Relaxed structures from a DFT study of these cases:
- RuO4 adsorbed on a full inhibitor layer of butylphosphonic acid (bound by BuPO3H2 → PC4H10O3* + ½ H2; 5.7 per nm²) on bare Ru(0001)
- the reaction [C4H8O3P]H* + RuO4 → [C4H8O3P]ORuO2(OH)* at a full inhibitor layer of butylphosphonic acid (bound by BuPO3H2 → PC4H10O3* + ½ H2; 5.7 per nm²) on bare Ru(0001)
- the reaction RuO4 → RuO3* + O* at a full inhibitor layer of butylphosphonic acid (bound by BuPO3H2 → PC4H10O3* + ½ H2; 5.7 per nm²) on bare Ru(0001)
- RuO4 adsorbed on a full inhibitor layer of butylphosphonic acid (bound by BuPO3H2 → PC4H10O3* + ½ H2; 5.7 per nm²), less one molecule per cell, on bare Ru(0001)
- the reaction RuO4 → RuO3* + O* at a full inhibitor layer of butylphosphonic acid (bound by BuPO3H2 → PC4H10O3* + ½ H2; 5.7 per nm²), less one molecule per cell, on bare Ru(0001)
- the reaction RuO4 → RuO4* (between the inhibitors) at a full inhibitor layer of butylphosphonic acid (bound by BuPO3H2 → PC4H10O3* + ½ H2; 5.7 per nm²), less one molecule per cell, on bare Ru(0001)

They can include metastable forms and reference structures, such as a clean host or a free molecule. Learned potentials proposed many of the starting structures, and made any amorphous part.

A slab (C36H90O31P9Ru101), relaxed in r2SCAN+rVV10 with the first 50 atoms held:
267
Lattice="13.485 0 0 -6.7425 11.6784 0 0 0 30" pbc="T T F"
Ru 0 1.557 6
Ru 2.697 1.557 6
Ru 5.394 1.557 6
Ru 8.091 1.557 6
Ru 10.788 1.557 6
Ru -1.349 3.893 6
Ru 1.348 3.893 6
Ru 4.045 3.893 6
Ru 6.742 3.893 6
Ru 9.439 3.893 6
Ru -2.697 6.229 6
Ru 0 6.229 6
Ru 2.697 6.229 6
Ru 5.394 6.229 6
Ru 8.091 6.229 6
Ru -4.046 8.564 6
Ru -1.349 8.564 6
Ru 1.348 8.564 6
Ru 4.045 8.564 6
Ru 6.742 8.564 6
Ru -5.394 10.9 6
Ru -2.697 10.9 6
Ru 0 10.9 6
Ru 2.697 10.9 6
Ru 5.394 10.9 6
Ru 1.348 0.779 8.126
Ru 4.045 0.779 8.126
Ru 6.742 0.779 8.126
Ru 9.439 0.779 8.126
Ru 12.136 0.779 8.126
Ru 0 3.114 8.126
Ru 2.697 3.114 8.126
Ru 5.394 3.114 8.126
Ru 8.091 3.114 8.126
Ru 10.788 3.114 8.126
Ru -1.349 5.45 8.126
Ru 1.348 5.45 8.126
Ru 4.045 5.45 8.126
Ru 6.742 5.45 8.126
Ru 9.439 5.45 8.126
Ru -2.697 7.786 8.126
Ru 0 7.786 8.126
Ru 2.697 7.786 8.126
Ru 5.394 7.786 8.126
Ru 8.091 7.786 8.126
Ru -4.046 10.121 8.126
Ru -1.349 10.121 8.126
Ru 1.348 10.121 8.126
Ru 4.045 10.121 8.126
Ru 6.742 10.121 8.126
Ru 2.697 1.559 10.248
Ru 5.399 1.555 10.238
Ru 10.787 1.556 10.241
Ru 0.003 1.563 10.256
Ru 8.09 1.562 10.254
Ru -1.348 3.89 10.266
Ru 1.343 3.9 10.264
Ru 4.041 3.899 10.252
Ru 6.754 3.893 10.254
Ru 9.428 3.893 10.27
Ru -2.701 6.225 10.265
Ru 0.002 6.225 10.266
Ru 2.69 6.232 10.272
Ru 5.393 6.229 10.252
Ru 8.093 6.233 10.256
Ru -4.049 8.561 10.253
Ru -1.345 8.564 10.254
Ru 1.352 8.558 10.269
Ru 4.043 8.561 10.261
Ru 6.742 8.565 10.258
Ru -5.395 10.9 10.259
Ru -2.689 10.894 10.251
Ru 0.009 10.894 10.256
Ru 2.704 10.886 10.255
Ru 5.395 10.898 10.258
Ru 9.435 0.749 12.259
Ru 1.363 0.782 12.296
Ru 4.061 0.782 12.257
Ru 6.73 0.767 12.275
Ru 12.125 0.797 12.269
Ru 0.001 3.109 12.314
Ru 2.692 3.113 12.276
Ru 5.389 3.111 12.258
Ru 8.078 3.085 12.331
Ru 10.771 3.099 12.283
Ru -1.36 5.445 12.304
Ru 6.742 5.443 12.275
Ru 1.35 5.461 12.318
Ru 4.051 5.464 12.303
Ru 9.426 5.459 12.304
Ru -2.694 7.79 12.278
Ru -0.005 7.775 12.285
Ru 2.715 7.8 12.328
Ru 5.397 7.781 12.257
Ru 8.076 7.798 12.298
Ru -4.035 10.126 12.278
Ru -1.316 10.127 12.294
Ru 1.374 10.106 12.285
Ru 4.064 10.093 12.312
Ru 6.744 10.124 12.299
O 9.292 0.582 14.297
O 4.059 0.783 14.317
O 12.025 0.798 14.319
O 10.686 3.108 14.347
O 6.676 5.278 14.338
O 2.65 3.133 14.382
O 5.229 3.221 14.436
O 9.474 5.405 14.439
O -0.167 7.711 14.353
O 8.137 7.972 14.372
O -3.93 10.215 14.409
O 1.522 0.633 14.485
O 6.765 0.691 14.509
O 8 2.812 14.511
O 0.098 3.244 14.473
O 1.39 5.36 14.45
O -2.619 8.051 14.466
O 4.312 10.033 14.455
O -1.131 10.092 14.484
H 4.287 2.917 14.593
O -1.518 5.217 14.645
O 4.155 5.493 14.551
O 3.001 7.723 14.585
H -3.308 8.781 14.583
O 6.715 10.443 14.567
H -6.059 11.256 14.588
H -0.82 4.459 14.651
H 3.429 6.816 14.728
H -0.211 11.424 14.742
P 2.891 0 14.888
P 8.167 1.372 14.94
P 1.431 3.891 14.92
P 5.291 11.098 14.926
P 10.567 4.486 14.959
P 5.415 4.743 14.965
P -1.184 8.645 14.958
H 5.491 8.506 15.104
O 1.552 9.588 15.547
H 8.29 5.849 15.589
H 1.15 6.514 15.612
O 5.908 7.79 15.631
P 7.492 7.778 15.694
P 2.249 8.327 15.872
O 7.892 6.402 16.321
O 1.388 7.105 16.381
H 12.486 1.685 16.524
C 3.074 0.012 16.679
H 4.946 1.052 16.681
C 8.441 1.064 16.684
C 1.54 3.837 16.713
H 6.713 4.098 16.695
C 10.332 4.219 16.717
C 5.668 4.424 16.712
C -1.345 8.438 16.737
H 7.706 9.925 16.678
C 5.15 11.3 16.702
H 1.599 11.649 16.738
H 9.512 1.266 16.789
H 9.297 3.857 16.757
H 3.563 2.082 16.917
H 5.09 3.519 16.914
H -0.904 7.455 16.919
H -2.42 8.308 16.899
H -4.377 8.901 16.918
H 4.069 11.3 16.877
H 1.694 2.787 16.979
H 10.955 3.355 16.962
H 2.453 4.383 16.981
C 8.015 8.92 16.96
H 4.238 9.046 16.992
H -3.267 10.716 16.968
H 2.09 0.093 17.148
H 0.081 5.375 17.125
C 3.987 1.116 17.202
H -0.523 3.731 17.233
C 3.395 8.414 17.243
H 5.539 10.411 17.204
C 12.533 0.891 17.275
H 3.776 7.4 17.373
H 0.109 0.708 17.471
C 0.329 4.371 17.473
H 9.889 6.179 17.512
H 5.602 6.451 17.513
H 0.253 9.611 17.604
H 6.612 1.73 17.656
C -2.954 5.326 17.747
H -1.924 5.686 17.723
H -1.308 10.397 17.661
C 7.691 1.732 17.828
C 5.448 5.427 17.843
C -0.809 9.429 17.765
H 7.988 2.782 17.91
H 4.41 5.358 18.184
H 10.872 1.74 18.349
C 7.55 8.566 18.373
H 6.459 8.661 18.442
C 2.728 8.883 18.539
H 2.54 9.962 18.489
C 11.863 1.331 18.577
H 7.78 7.519 18.585
C 4.158 1.051 18.729
H 7.398 5.445 18.706
H 1.75 8.408 18.656
H 5.131 0.615 18.97
H -1.04 2.151 19.004
H 4.765 3.111 19.02
C 0.529 4.394 18.989
C 6.395 5.123 19.005
H 7.576 0.006 19.081
C 8.012 1.008 19.135
H 6.464 4.042 19.148
H 9.196 4.389 19.146
C 10.205 4.813 19.149
H 2.558 5.176 19.089
H 1.306 6.411 19.138
H 3.412 0.375 19.154
H 9.095 0.86 19.198
H 3.035 2.831 19.21
H -0.511 7.897 19.23
H -2.124 8.559 19.222
C -1.067 8.841 19.155
H -5.481 10.505 19.2
H 0.803 3.392 19.332
H -4.182 9.342 19.337
H 4.271 11.138 19.27
C 4.024 2.409 19.398
H 10.876 3.984 19.394
C -5.271 9.453 19.421
H -0.433 4.622 19.461
C 1.56 5.403 19.471
C 11.712 0.226 19.61
H 4.582 8.969 19.625
O 1.182 1.124 19.763
H 3.709 7.461 19.796
C 3.58 8.547 19.756
H 5.928 11.425 19.814
H -3.84 6.734 19.982
C -3.181 5.893 20.215
H 5.93 6.855 20.231
C 5.991 5.769 20.319
H -2.164 6.283 20.289
C -0.714 9.737 20.331
H 0.339 10.021 20.316
H -1.315 10.648 20.337
C 7.534 1.716 20.393
H 6.456 1.879 20.383
H 4.154 2.342 20.48
H 8.018 2.69 20.503
H 11.338 0.616 20.557
H 1.625 5.395 20.561
H 5.014 5.405 20.647
C 7.774 9.121 20.839
H 6.705 9.303 20.975
H 2.816 10.121 21.039
H 6.712 5.54 21.107
H 7.967 8.072 21.075
C 2.981 9.04 21.064
H 10.023 5.511 21.198
H 7.769 1.129 21.283
H 2.02 8.559 21.258
H -0.9 9.222 21.275
Ru 1.468 1.208 21.458
H -5.18 9.731 21.57
O 2.911 0.36 21.796
O 1.615 2.849 21.896
H 3.639 8.826 21.907
O 0.158 0.487 22.272

A slab (C36H90O31P9Ru101), relaxed in r2SCAN+rVV10 with the first 50 atoms held:
267
Lattice="13.485 0 0 -6.7425 11.6784 0 0 0 30" pbc="T T F"
Ru 0 1.557 6
Ru 2.697 1.557 6
Ru 5.394 1.557 6
Ru 8.091 1.557 6
Ru 10.788 1.557 6
Ru -1.349 3.893 6
Ru 1.348 3.893 6
Ru 4.045 3.893 6
Ru 6.742 3.893 6
Ru 9.439 3.893 6
Ru -2.697 6.229 6
Ru 0 6.229 6
Ru 2.697 6.229 6
Ru 5.394 6.229 6
Ru 8.091 6.229 6
Ru -4.046 8.564 6
Ru -1.349 8.564 6
Ru 1.348 8.564 6
Ru 4.045 8.564 6
Ru 6.742 8.564 6
Ru -5.394 10.9 6
Ru -2.697 10.9 6
Ru 0 10.9 6
Ru 2.697 10.9 6
Ru 5.394 10.9 6
Ru 1.348 0.779 8.126
Ru 4.045 0.779 8.126
Ru 6.742 0.779 8.126
Ru 9.439 0.779 8.126
Ru 12.136 0.779 8.126
Ru 0 3.114 8.126
Ru 2.697 3.114 8.126
Ru 5.394 3.114 8.126
Ru 8.091 3.114 8.126
Ru 10.788 3.114 8.126
Ru -1.349 5.45 8.126
Ru 1.348 5.45 8.126
Ru 4.045 5.45 8.126
Ru 6.742 5.45 8.126
Ru 9.439 5.45 8.126
Ru -2.697 7.786 8.126
Ru 0 7.786 8.126
Ru 2.697 7.786 8.126
Ru 5.394 7.786 8.126
Ru 8.091 7.786 8.126
Ru -4.046 10.121 8.126
Ru -1.349 10.121 8.126
Ru 1.348 10.121 8.126
Ru 4.045 10.121 8.126
Ru 6.742 10.121 8.126
Ru 0.003 1.553 10.246
Ru 2.699 1.559 10.249
Ru 5.401 1.55 10.239
Ru 10.787 1.559 10.246
Ru 4.039 3.896 10.249
Ru 8.093 1.561 10.258
Ru -1.353 3.901 10.266
Ru 1.35 3.901 10.253
Ru 6.757 3.894 10.252
Ru 9.432 3.892 10.272
Ru -2.699 6.225 10.272
Ru -0.006 6.225 10.263
Ru 2.688 6.233 10.268
Ru 5.39 6.228 10.253
Ru 8.089 6.234 10.257
Ru -4.051 8.56 10.259
Ru -1.347 8.565 10.255
Ru 1.353 8.561 10.268
Ru 4.043 8.56 10.26
Ru 6.741 8.563 10.26
Ru -5.394 10.898 10.259
Ru -2.692 10.896 10.251
Ru 0.012 10.897 10.257
Ru 2.705 10.888 10.259
Ru 5.394 10.896 10.258
Ru 5.392 3.105 12.242
Ru 1.365 0.78 12.293
Ru 4.063 0.787 12.266
Ru 6.741 0.771 12.284
Ru 9.443 0.754 12.267
Ru 12.128 0.79 12.267
Ru 0.003 3.094 12.264
Ru 2.684 3.117 12.282
Ru 8.089 3.088 12.33
Ru 10.793 3.113 12.303
Ru 6.727 5.439 12.282
Ru -1.369 5.461 12.337
Ru 1.328 5.454 12.303
Ru 4.034 5.453 12.296
Ru 9.412 5.451 12.299
Ru -2.696 7.796 12.287
Ru -0.005 7.781 12.283
Ru 2.715 7.796 12.323
Ru 5.394 7.776 12.259
Ru 8.074 7.794 12.308
Ru -4.032 10.129 12.279
Ru -1.316 10.139 12.284
Ru 1.377 10.107 12.289
Ru 4.065 10.09 12.314
Ru 6.746 10.118 12.299
O 9.335 0.602 14.314
O 12.039 0.787 14.329
O 6.584 5.243 14.347
O 4.066 0.844 14.378
O 2.54 3.144 14.39
O 5.28 3.146 14.392
O 10.9 3.231 14.406
O 1.231 5.338 14.422
O 9.401 5.353 14.382
O -0.14 7.772 14.353
O 8.134 7.954 14.396
O -1.117 10.141 14.436
O -3.899 10.244 14.409
O 1.528 0.638 14.49
O 8.073 2.846 14.493
O 0.073 3.049 14.463
O 4.067 5.405 14.52
O -1.548 5.474 14.503
O -2.604 8.096 14.495
O 4.325 10.024 14.47
O 6.813 0.733 14.56
O 3.011 7.696 14.586
H -3.285 8.838 14.6
O 6.731 10.431 14.574
H -6.048 11.236 14.59
H 4.573 2.498 14.655
H -0.893 3.226 14.676
H 3.396 6.773 14.731
H -0.14 11.458 14.768
P 2.896 0.022 14.905
P 1.353 3.913 14.928
P 5.327 4.664 14.945
P 10.687 4.688 14.905
P -1.166 8.703 14.942
P 5.307 11.085 14.933
P 8.228 1.417 14.954
H 5.48 8.479 15.101
O 1.585 9.606 15.474
H 8.239 5.765 15.561
H 0.979 6.632 15.609
O 5.878 7.74 15.611
P 7.464 7.704 15.698
P 2.246 8.338 15.845
O 7.841 6.314 16.302
O 1.368 7.13 16.371
H -0.592 1.552 16.535
C 8.562 1.214 16.707
C 1.439 3.888 16.711
H 6.58 4.094 16.734
H 9.372 4.126 16.715
C 5.52 4.36 16.696
C 10.41 4.479 16.68
C -1.27 8.664 16.737
H 7.632 9.825 16.695
C 5.196 11.3 16.71
C -3.74 11.636 16.696
H 8.537 0.125 16.844
H 9.621 1.499 16.751
H 3.39 2.078 16.841
H 4.978 3.434 16.905
H -2.332 8.504 16.949
H 4.129 11.465 16.887
H 1.632 2.852 16.997
H 11.013 3.623 16.991
H 2.333 4.473 16.956
H -0.104 5.352 17.04
H -4.436 8.832 16.981
C 7.954 8.829 16.993
H 4.213 9.043 16.998
H -3.191 10.729 16.955
H -0.761 7.755 17.063
H -1.148 10.796 17.103
H -4.757 11.479 17.055
H 5.448 10.363 17.211
C 12.777 0.767 17.287
H -0.593 3.689 17.291
H -3.485 6.492 17.335
C 3.341 8.456 17.256
H 4.693 1.079 17.427
C 3.602 1.167 17.408
H 0.296 0.391 17.497
C 0.218 4.398 17.459
H 5.469 6.391 17.463
H 3.682 7.442 17.468
C -0.774 9.863 17.539
H 0.312 9.927 17.481
H 7.829 3.001 17.677
C -2.89 5.633 17.655
H -1.848 5.957 17.66
C 7.818 1.92 17.834
C 5.211 5.384 17.782
H 6.766 1.616 17.859
H 4.136 5.38 17.993
H 11.334 1.979 18.308
H 2.482 10.111 18.347
H 6.348 8.488 18.403
C 7.445 8.482 18.392
C 2.627 9.033 18.482
C 12.19 1.349 18.572
H 1.629 8.596 18.577
H 7.75 7.465 18.657
C 3.042 1.292 18.822
H 1.952 1.393 18.766
H 7.049 5.222 18.846
H 2.182 5.865 18.813
H -0.561 2.014 19.029
C 0.463 4.533 18.962
C 5.989 5.024 19.044
H -2.332 9.668 19.001
C -1.237 9.733 18.986
H 9.532 1.965 19.111
H 3.478 3.4 19.081
H 9.125 4.976 19.072
C 10.191 5.23 19.069
H 0.658 6.679 19.121
C 8.499 1.613 19.167
H 5.912 3.948 19.21
H -5.801 10.486 19.152
H 4.215 11.356 19.205
H 8.563 0.526 19.285
H 0.997 3.644 19.316
H 3.212 0.355 19.365
H 10.721 4.314 19.357
C 1.236 5.781 19.355
H -0.883 8.777 19.39
H -4.415 9.453 19.403
C 7.974 9.467 19.431
H 5.66 0.158 19.466
H -0.496 4.527 19.487
C 11.751 0.316 19.596
C 3.613 2.454 19.614
H 4.415 9.143 19.675
H 4.683 2.322 19.789
H -3.522 7.25 19.832
C 3.392 8.763 19.771
H 3.476 7.681 19.902
C -0.779 10.872 19.879
H 5.843 11.361 19.903
H 0.307 10.879 19.978
C -3.012 6.318 20.094
H -1.941 6.531 20.147
H 5.631 6.84 20.178
H 7.872 3.319 20.349
C 5.539 5.758 20.294
C 7.845 2.229 20.393
H 1.454 5.775 20.424
H 11.369 0.808 20.492
H 6.802 1.922 20.496
H 4.494 5.532 20.526
H 3.122 2.549 20.583
C 7.497 9.165 20.843
H 6.406 9.183 20.904
H 2.654 10.462 20.903
H -1.203 10.793 20.881
C 2.722 9.375 20.992
O 0.839 1.309 21.119
H -3.337 6.023 21.092
H 1.708 8.984 21.114
H 6.138 5.466 21.159
H 7.83 8.176 21.167
H 8.371 1.926 21.3
O -1.297 3.072 21.438
H -5.609 9.904 21.55
H 3.276 9.152 21.905
Ru 0.186 2.545 22.11
O 1.291 3.845 22.153
O -0.077 1.945 23.676

A slab (C36H90O31P9Ru101, net moment 0.6 μB), relaxed in r2SCAN+rVV10 with the first 50 atoms held:
267
Lattice="13.485 0 0 -6.7425 11.6784 0 0 0 30" pbc="T T F"
Ru 0 1.557 6
Ru 2.697 1.557 6
Ru 5.394 1.557 6
Ru 8.091 1.557 6
Ru 10.788 1.557 6
Ru -1.349 3.893 6
Ru 1.348 3.893 6
Ru 4.045 3.893 6
Ru 6.742 3.893 6
Ru 9.439 3.893 6
Ru -2.697 6.229 6
Ru 0 6.229 6
Ru 2.697 6.229 6
Ru 5.394 6.229 6
Ru 8.091 6.229 6
Ru -4.046 8.564 6
Ru -1.349 8.564 6
Ru 1.348 8.564 6
Ru 4.045 8.564 6
Ru 6.742 8.564 6
Ru -5.394 10.9 6
Ru -2.697 10.9 6
Ru 0 10.9 6
Ru 2.697 10.9 6
Ru 5.394 10.9 6
Ru 1.348 0.779 8.126
Ru 4.045 0.779 8.126
Ru 6.742 0.779 8.126
Ru 9.439 0.779 8.126
Ru 12.136 0.779 8.126
Ru 0 3.114 8.126
Ru 2.697 3.114 8.126
Ru 5.394 3.114 8.126
Ru 8.091 3.114 8.126
Ru 10.788 3.114 8.126
Ru -1.349 5.45 8.126
Ru 1.348 5.45 8.126
Ru 4.045 5.45 8.126
Ru 6.742 5.45 8.126
Ru 9.439 5.45 8.126
Ru -2.697 7.786 8.126
Ru 0 7.786 8.126
Ru 2.697 7.786 8.126
Ru 5.394 7.786 8.126
Ru 8.091 7.786 8.126
Ru -4.046 10.121 8.126
Ru -1.349 10.121 8.126
Ru 1.348 10.121 8.126
Ru 4.045 10.121 8.126
Ru 6.742 10.121 8.126
Ru 2.697 1.559 10.248
Ru 5.399 1.555 10.238
Ru 10.787 1.556 10.241
Ru 0.003 1.563 10.256
Ru 8.09 1.562 10.254
Ru -1.348 3.89 10.266
Ru 1.343 3.9 10.264
Ru 4.041 3.899 10.252
Ru 6.754 3.893 10.254
Ru 9.428 3.893 10.27
Ru -2.701 6.224 10.265
Ru 0.002 6.225 10.266
Ru 2.69 6.232 10.272
Ru 5.393 6.229 10.252
Ru 8.093 6.233 10.256
Ru -4.049 8.561 10.253
Ru -1.345 8.564 10.254
Ru 1.352 8.558 10.269
Ru 4.043 8.561 10.261
Ru 6.742 8.565 10.258
Ru -5.395 10.9 10.259
Ru -2.689 10.894 10.251
Ru 0.009 10.894 10.256
Ru 2.704 10.886 10.255
Ru 5.394 10.898 10.258
Ru 9.434 0.749 12.259
Ru 1.363 0.782 12.296
Ru 4.061 0.782 12.257
Ru 6.73 0.767 12.275
Ru 12.125 0.797 12.269
Ru 0.001 3.109 12.314
Ru 2.692 3.113 12.276
Ru 5.389 3.111 12.258
Ru 8.078 3.085 12.331
Ru 10.771 3.099 12.283
Ru -1.36 5.445 12.304
Ru 6.742 5.443 12.275
Ru 1.35 5.461 12.318
Ru 4.051 5.464 12.302
Ru 9.426 5.459 12.304
Ru -2.694 7.79 12.278
Ru -0.005 7.775 12.285
Ru 2.715 7.8 12.328
Ru 5.397 7.781 12.258
Ru 8.076 7.798 12.298
Ru -4.035 10.126 12.278
Ru -1.316 10.127 12.294
Ru 1.374 10.106 12.285
Ru 4.064 10.093 12.312
Ru 6.744 10.124 12.299
O 9.292 0.583 14.296
O 4.059 0.783 14.316
O 12.025 0.798 14.318
O 10.686 3.108 14.346
O 6.676 5.277 14.337
O 2.65 3.133 14.381
O 5.229 3.221 14.435
O 1.391 5.36 14.449
O 9.475 5.405 14.438
O -0.168 7.71 14.352
O 8.138 7.973 14.371
O -3.93 10.215 14.408
O 1.522 0.634 14.484
O 6.765 0.69 14.508
O 8 2.812 14.509
O 0.099 3.244 14.472
O 4.156 5.493 14.549
O -2.619 8.052 14.466
O 4.312 10.034 14.453
O -1.131 10.092 14.483
H 4.287 2.917 14.593
O -1.518 5.217 14.643
O 3.002 7.723 14.583
H -3.308 8.782 14.583
O 6.715 10.444 14.566
H -6.059 11.257 14.588
H -0.82 4.459 14.651
H 3.43 6.815 14.727
H -0.211 11.424 14.742
P 2.891 0 14.888
P 8.166 1.372 14.941
P 1.432 3.891 14.921
P 5.291 11.099 14.927
P 10.567 4.485 14.96
P 5.415 4.743 14.965
P -1.184 8.645 14.959
H 5.491 8.506 15.104
O 1.552 9.587 15.543
H 8.29 5.849 15.588
H 1.15 6.514 15.61
O 5.908 7.787 15.627
P 7.492 7.778 15.694
P 2.25 8.328 15.871
O 7.892 6.402 16.32
O 1.388 7.105 16.379
H 12.485 1.686 16.525
C 3.074 0.013 16.68
H 4.946 1.052 16.68
C 8.441 1.065 16.684
C 1.54 3.837 16.713
H 6.714 4.099 16.695
C 10.332 4.219 16.718
C 5.668 4.424 16.712
C -1.345 8.438 16.737
H 7.707 9.926 16.678
C 5.15 11.301 16.703
H 1.599 11.649 16.738
H 9.512 1.266 16.79
H 9.297 3.858 16.757
H 3.564 2.082 16.917
H 5.091 3.519 16.914
H -0.904 7.455 16.919
H -2.42 8.309 16.899
H -4.377 8.901 16.917
H 4.069 11.301 16.877
H 1.694 2.787 16.979
H 10.955 3.355 16.963
H 2.453 4.383 16.981
C 8.014 8.921 16.96
H 4.237 9.046 16.991
H -3.267 10.717 16.968
H 2.09 0.094 17.148
H 0.081 5.375 17.125
C 3.987 1.117 17.202
H -0.523 3.731 17.233
C 3.394 8.414 17.241
H 5.539 10.412 17.205
C 12.533 0.892 17.275
H 3.776 7.4 17.371
H 0.109 0.71 17.472
C 0.329 4.371 17.473
H 9.89 6.18 17.512
H 5.602 6.452 17.513
H 0.253 9.611 17.604
H 6.612 1.731 17.656
C -2.954 5.327 17.747
H -1.923 5.685 17.723
H -1.308 10.398 17.662
C 7.69 1.733 17.828
C 5.449 5.428 17.843
C -0.809 9.429 17.765
H 7.988 2.782 17.91
H 4.411 5.358 18.184
H 10.871 1.741 18.349
C 7.55 8.567 18.372
H 6.459 8.662 18.442
C 2.727 8.883 18.538
H 2.54 9.962 18.488
C 11.863 1.331 18.578
H 7.78 7.519 18.585
C 4.16 1.051 18.729
H 7.399 5.446 18.706
H 1.749 8.408 18.655
H 5.132 0.615 18.969
H -1.041 2.15 19.006
H 4.767 3.111 19.019
C 0.529 4.394 18.989
C 6.396 5.124 19.004
H 7.575 0.006 19.081
C 8.012 1.008 19.135
H 6.465 4.043 19.148
H 9.196 4.389 19.146
C 10.206 4.814 19.149
H 2.558 5.176 19.089
H 1.305 6.411 19.139
H 3.413 0.376 19.155
H 9.094 0.86 19.198
H 3.037 2.831 19.21
H -0.511 7.897 19.23
H -2.124 8.56 19.222
C -1.066 8.841 19.155
H -5.481 10.506 19.2
H 0.804 3.392 19.332
H -4.182 9.344 19.336
H 4.268 11.138 19.27
C 4.025 2.409 19.398
H 10.877 3.984 19.394
C -5.271 9.454 19.419
H -0.433 4.621 19.461
C 1.56 5.403 19.471
C 11.711 0.225 19.609
H 4.582 8.968 19.624
O 1.183 1.126 19.75
H 3.709 7.46 19.794
C 3.579 8.545 19.755
H 5.927 11.424 19.813
H -3.839 6.735 19.982
C -3.181 5.893 20.215
H 5.932 6.856 20.231
C 5.993 5.771 20.318
H -2.163 6.284 20.289
C -0.714 9.737 20.331
H 0.34 10.021 20.315
H -1.314 10.649 20.337
C 7.534 1.716 20.393
H 6.456 1.879 20.383
H 4.155 2.342 20.479
H 8.019 2.69 20.503
H 11.338 0.615 20.558
H 1.626 5.393 20.56
H 5.015 5.406 20.646
C 7.774 9.122 20.838
H 6.705 9.304 20.974
H 2.816 10.118 21.041
H 6.713 5.542 21.107
H 7.967 8.073 21.074
C 2.98 9.037 21.063
H 10.023 5.511 21.198
H 7.769 1.129 21.282
H 2.018 8.556 21.256
H -0.9 9.222 21.275
Ru 1.469 1.21 21.447
H -5.18 9.733 21.569
O 2.911 0.359 21.785
O 1.611 2.853 21.883
H 3.637 8.82 21.906
O 0.16 0.486 22.264
